Relaxed structures: P63/mmc Pt2B(0001) on F-43m AlSb(111)B

9 cells of Pt2B(0001) on 4 of AlSb(111)B, with [2-1-10] along [10-1]; the film is strained by −0.6% and −0.6% in the plane and +0.8% along its normal. The learned potential PET-MAD placed the film on the substrate, for up to three pairs of terminations. DFT then relaxed up to 6 Å on each side of the interface, with the rest of the substrate held and the rest of the film rigid, and the same atoms of each slab alone.

The interface (28 Al, 27 B, 54 Pt and 28 Sb atoms), relaxed in r2SCAN+rVV10:
137
Lattice="8.7189 0 0 4.3594 7.5508 0 0 0 51.84" pbc="T T F"
Sb 10.894 6.284 6.519
Al 10.907 4.047 8.221
Al 8.963 7.416 8.217
Al 12.833 7.406 8.206
Sb 2.177 1.253 8.741
Al 6.552 3.776 9.146
Sb 6.549 1.225 9.441
Sb 4.342 5.051 9.442
Sb 8.759 5.056 9.441
Al 2.178 1.259 11.706
Al 6.54 1.268 12.078
Al 4.369 5.029 12.078
Al 8.71 5.028 12.078
Sb 4.359 2.517 12.857
Sb 8.719 2.517 12.857
Sb 6.539 6.292 12.857
Sb 10.899 6.292 12.857
Al 4.359 2.517 15.527
Al 8.719 2.517 15.527
Al 6.539 6.292 15.527
Al 10.899 6.292 15.527
Sb 0 0 16.417
Sb 4.359 0 16.417
Sb 2.18 3.775 16.417
Sb 6.539 3.775 16.417
Al 0 0 19.087
Al 4.359 0 19.087
Al 2.18 3.775 19.087
Al 6.539 3.775 19.087
Sb 2.18 1.258 19.976
Sb 6.539 1.258 19.976
Sb 4.359 5.034 19.976
Sb 8.719 5.034 19.976
Al 2.18 1.258 22.646
Al 6.539 1.258 22.646
Al 4.359 5.034 22.646
Al 8.719 5.034 22.646
Sb 4.359 2.517 23.536
Sb 8.719 2.517 23.536
Sb 6.539 6.292 23.536
Sb 10.899 6.292 23.536
Al 4.31 2.488 26.172
Al 8.748 2.495 26.176
Al 6.536 6.328 26.176
Al 10.901 6.294 26.34
Sb 6.526 3.767 26.844
Sb 0.067 0.038 27.212
Sb 4.291 0.03 27.206
Sb 2.172 3.701 27.206
Al 6.538 3.773 29.487
Al 3.895 0.269 29.945
Sb 6.544 1.166 29.866
Al 2.182 3.236 29.946
Sb 4.284 5.083 29.866
Sb 8.801 5.08 29.87
Al 0.465 0.267 29.951
Pt 2.182 1.258 31.302
Pt 6.541 3.775 32.115
Pt 5.065 1.254 32.174
Pt 7.998 1.252 32.183
Pt 3.62 3.757 32.174
Pt 9.451 3.767 32.178
Pt 5.085 6.298 32.184
Pt 7.989 6.299 32.178
Pt 10.888 6.284 32.183
B 0.704 0.405 33.583
B 3.619 0.416 33.556
B 6.534 0.392 33.574
B 2.171 2.924 33.555
B 5.078 2.93 33.568
B 7.991 2.931 33.571
B 3.607 5.46 33.574
B 6.535 5.453 33.571
B 9.46 5.46 33.577
Pt 2.155 1.243 34.738
Pt 5.063 1.24 34.923
Pt 7.952 1.242 34.931
Pt 3.607 3.763 34.923
Pt 6.51 3.757 34.915
Pt 9.414 3.771 34.925
Pt 5.053 6.264 34.931
Pt 7.973 6.266 34.926
Pt 10.878 6.279 34.972
Pt 0.944 0.527 37.329
Pt 3.85 0.527 37.329
Pt 6.756 0.527 37.329
Pt 2.397 3.044 37.329
Pt 5.303 3.044 37.329
Pt 8.209 3.044 37.329
Pt 3.85 5.561 37.329
Pt 6.756 5.561 37.329
Pt 9.662 5.561 37.329
B 2.397 1.366 38.727
B 5.303 1.366 38.727
B 8.209 1.366 38.727
B 3.85 3.883 38.727
B 6.756 3.883 38.727
B 9.662 3.883 38.727
B 5.303 6.4 38.727
B 8.209 6.4 38.727
B 11.116 6.4 38.727
Pt 0.944 0.527 40.125
Pt 3.85 0.527 40.125
Pt 6.756 0.527 40.125
Pt 2.397 3.044 40.125
Pt 5.303 3.044 40.125
Pt 8.209 3.044 40.125
Pt 3.85 5.561 40.125
Pt 6.756 5.561 40.125
Pt 9.662 5.561 40.125
Pt 2.4 1.369 42.512
Pt 5.307 1.369 42.512
Pt 8.213 1.369 42.512
Pt 3.853 3.886 42.512
Pt 6.76 3.886 42.512
Pt 9.666 3.886 42.512
Pt 5.307 6.403 42.512
Pt 8.213 6.403 42.512
Pt 11.119 6.403 42.512
B 0.949 0.526 43.974
B 3.855 0.526 43.974
B 6.761 0.526 43.974
B 2.402 3.043 43.974
B 5.308 3.043 43.974
B 8.214 3.043 43.974
B 3.855 5.56 43.974
B 6.761 5.56 43.974
B 9.667 5.56 43.974
Pt 2.399 1.362 45.33
Pt 5.305 1.362 45.33
Pt 8.211 1.362 45.33
Pt 3.852 3.879 45.33
Pt 6.758 3.879 45.33
Pt 9.665 3.879 45.33
Pt 5.305 6.396 45.33
Pt 8.211 6.396 45.33
Pt 11.118 6.396 45.33

The strained slab of P63/mmc Pt2B(0001) alone (27 B and 54 Pt atoms), relaxed in r2SCAN+rVV10:
81
Lattice="8.7189 0 0 4.3594 7.5508 0 0 0 26.88" pbc="T T F"
Pt 2.142 1.228 6.824
Pt 5.048 1.228 6.825
Pt 7.954 1.229 6.824
Pt 3.595 3.745 6.824
Pt 6.501 3.745 6.824
Pt 9.408 3.745 6.825
Pt 5.048 6.263 6.825
Pt 7.954 6.262 6.824
Pt 10.861 6.262 6.824
B 0.703 0.398 8.195
B 3.61 0.398 8.195
B 6.516 0.398 8.195
B 2.156 2.915 8.195
B 5.063 2.914 8.195
B 7.969 2.915 8.195
B 3.61 5.432 8.195
B 6.516 5.432 8.195
B 9.422 5.432 8.195
Pt 2.145 1.23 9.66
Pt 5.052 1.232 9.66
Pt 7.958 1.23 9.66
Pt 3.598 3.748 9.66
Pt 6.505 3.748 9.66
Pt 9.411 3.747 9.66
Pt 5.052 6.264 9.66
Pt 7.958 6.265 9.66
Pt 10.864 6.265 9.659
Pt 0.716 0.405 12.043
Pt 3.622 0.405 12.043
Pt 6.529 0.405 12.043
Pt 2.169 2.922 12.043
Pt 5.076 2.922 12.043
Pt 7.982 2.922 12.043
Pt 3.622 5.439 12.043
Pt 6.529 5.439 12.043
Pt 9.435 5.439 12.043
B 2.169 1.244 13.441
B 5.076 1.244 13.441
B 7.982 1.244 13.441
B 3.622 3.761 13.441
B 6.529 3.761 13.441
B 9.435 3.761 13.441
B 5.076 6.278 13.441
B 7.982 6.278 13.441
B 10.888 6.278 13.441
Pt 0.716 0.405 14.839
Pt 3.622 0.405 14.839
Pt 6.529 0.405 14.839
Pt 2.169 2.922 14.839
Pt 5.076 2.922 14.839
Pt 7.982 2.922 14.839
Pt 3.622 5.439 14.839
Pt 6.529 5.439 14.839
Pt 9.435 5.439 14.839
Pt 2.173 1.247 17.226
Pt 5.079 1.247 17.226
Pt 7.985 1.247 17.226
Pt 3.626 3.764 17.226
Pt 6.532 3.764 17.226
Pt 9.438 3.764 17.226
Pt 5.079 6.281 17.226
Pt 7.985 6.281 17.226
Pt 10.892 6.281 17.226
B 0.721 0.405 18.688
B 3.627 0.405 18.688
B 6.534 0.405 18.688
B 2.174 2.922 18.688
B 5.08 2.922 18.688
B 7.987 2.922 18.688
B 3.627 5.439 18.688
B 6.534 5.439 18.688
B 9.44 5.439 18.688
Pt 2.171 1.24 20.044
Pt 5.078 1.24 20.044
Pt 7.984 1.24 20.044
Pt 3.624 3.757 20.044
Pt 6.531 3.757 20.044
Pt 9.437 3.757 20.044
Pt 5.078 6.274 20.044
Pt 7.984 6.274 20.044
Pt 10.89 6.274 20.044

The interface (28 Al, 27 B, 54 Pt and 28 Sb atoms), relaxed in r2SCAN+rVV10:
137
Lattice="8.7189 0 0 4.3594 7.5508 0 0 0 51.2" pbc="T T F"
Sb 4.366 0.295 6.855
Al 8.725 2.696 6.897
Sb 2.45 3.615 6.853
Sb 6.287 3.62 6.855
Al 6.704 6.192 6.895
Al 10.739 6.187 6.901
Sb 4.363 7.543 6.988
Al 4.37 0.004 9.541
Al 2.187 3.78 9.539
Al 6.548 3.781 9.54
Al 0.009 0.005 9.696
Sb 2.207 1.273 10.505
Sb 6.532 1.274 10.504
Sb 4.367 5.019 10.504
Sb 8.728 5.04 10.481
Al 2.18 1.258 13.159
Al 6.539 1.258 13.159
Al 4.359 5.034 13.159
Al 8.719 5.034 13.159
Sb 4.359 2.517 14.049
Sb 8.719 2.517 14.049
Sb 6.539 6.292 14.049
Sb 10.899 6.292 14.049
Al 4.359 2.517 16.718
Al 8.719 2.517 16.718
Al 6.539 6.292 16.718
Al 10.899 6.292 16.718
Sb 0 0 17.608
Sb 4.359 0 17.608
Sb 2.18 3.775 17.608
Sb 6.539 3.775 17.608
Al 0 0 20.278
Al 4.359 0 20.278
Al 2.18 3.775 20.278
Al 6.539 3.775 20.278
Sb 2.18 1.258 21.168
Sb 6.539 1.258 21.168
Sb 4.359 5.034 21.168
Sb 8.719 5.034 21.168
Al 2.18 1.258 23.837
Al 6.539 1.258 23.837
Al 4.359 5.034 23.837
Al 8.719 5.034 23.837
Sb 4.307 2.487 24.747
Sb 8.776 2.5 24.709
Sb 6.553 6.351 24.71
Sb 10.894 6.29 24.81
Sb 6.481 3.748 27.094
Al 8.85 2.472 27.414
Al 6.552 6.442 27.415
Al 4.207 2.437 27.506
Al 10.87 6.285 27.544
Sb 8.698 0.002 28.441
Sb 4.377 0.015 28.652
Sb 2.196 3.799 28.652
Al 7.201 4.195 29.468
Pt 2.927 0.029 31.101
Pt 5.756 0.023 31.112
Pt 8.719 0.035 31.067
Pt 4.349 2.55 31.133
Pt 10.175 2.578 31.099
Pt 11.585 5.033 31.112
Pt 8.672 5.044 31.226
Pt 7.251 2.526 31.251
Pt 5.783 5.072 31.252
B 2.897 1.71 32.499
B 8.763 1.723 32.548
B 11.608 6.741 32.451
B 5.774 1.714 32.565
B 4.338 4.202 32.566
B 10.17 4.229 32.56
B 5.841 6.785 32.55
B 8.712 6.75 32.561
B 7.237 4.216 32.666
Pt 8.675 0.014 33.825
Pt 5.786 0.03 33.919
Pt 2.913 0.055 33.922
Pt 10.19 2.554 33.919
Pt 8.712 5.069 33.95
Pt 11.604 5.054 33.922
Pt 4.323 2.535 33.975
Pt 7.245 2.515 33.981
Pt 5.767 5.075 33.98
Pt 3.011 1.774 36.332
Pt 5.918 1.774 36.332
Pt 8.824 1.774 36.332
Pt 4.465 4.291 36.332
Pt 7.371 4.291 36.332
Pt 10.277 4.291 36.332
Pt 5.918 6.808 36.332
Pt 8.824 6.808 36.332
Pt 11.73 6.808 36.332
B 0.105 0.096 37.729
B 3.011 0.096 37.729
B 5.918 0.096 37.729
B 1.558 2.613 37.729
B 4.465 2.613 37.729
B 7.371 2.613 37.729
B 3.012 5.13 37.729
B 5.918 5.13 37.729
B 8.824 5.13 37.729
Pt 3.011 1.774 39.127
Pt 5.918 1.774 39.127
Pt 8.824 1.774 39.127
Pt 4.465 4.291 39.127
Pt 7.371 4.291 39.127
Pt 10.277 4.291 39.127
Pt 5.918 6.808 39.127
Pt 8.824 6.808 39.127
Pt 11.73 6.808 39.127
Pt 0.109 0.099 41.514
Pt 3.015 0.099 41.514
Pt 5.921 0.099 41.514
Pt 1.562 2.616 41.514
Pt 4.468 2.616 41.514
Pt 7.374 2.616 41.514
Pt 3.015 5.133 41.514
Pt 5.921 5.133 41.514
Pt 8.828 5.133 41.514
B 3.016 1.774 42.976
B 5.923 1.774 42.976
B 8.829 1.774 42.976
B 4.47 4.29 42.976
B 7.376 4.29 42.976
B 10.282 4.29 42.976
B 5.923 6.807 42.976
B 8.829 6.807 42.976
B 11.735 6.807 42.976
Pt 0.107 0.092 44.332
Pt 3.014 0.092 44.332
Pt 5.92 0.092 44.332
Pt 1.561 2.609 44.332
Pt 4.467 2.609 44.332
Pt 7.373 2.609 44.332
Pt 3.014 5.126 44.332
Pt 5.92 5.126 44.332
Pt 8.826 5.126 44.332
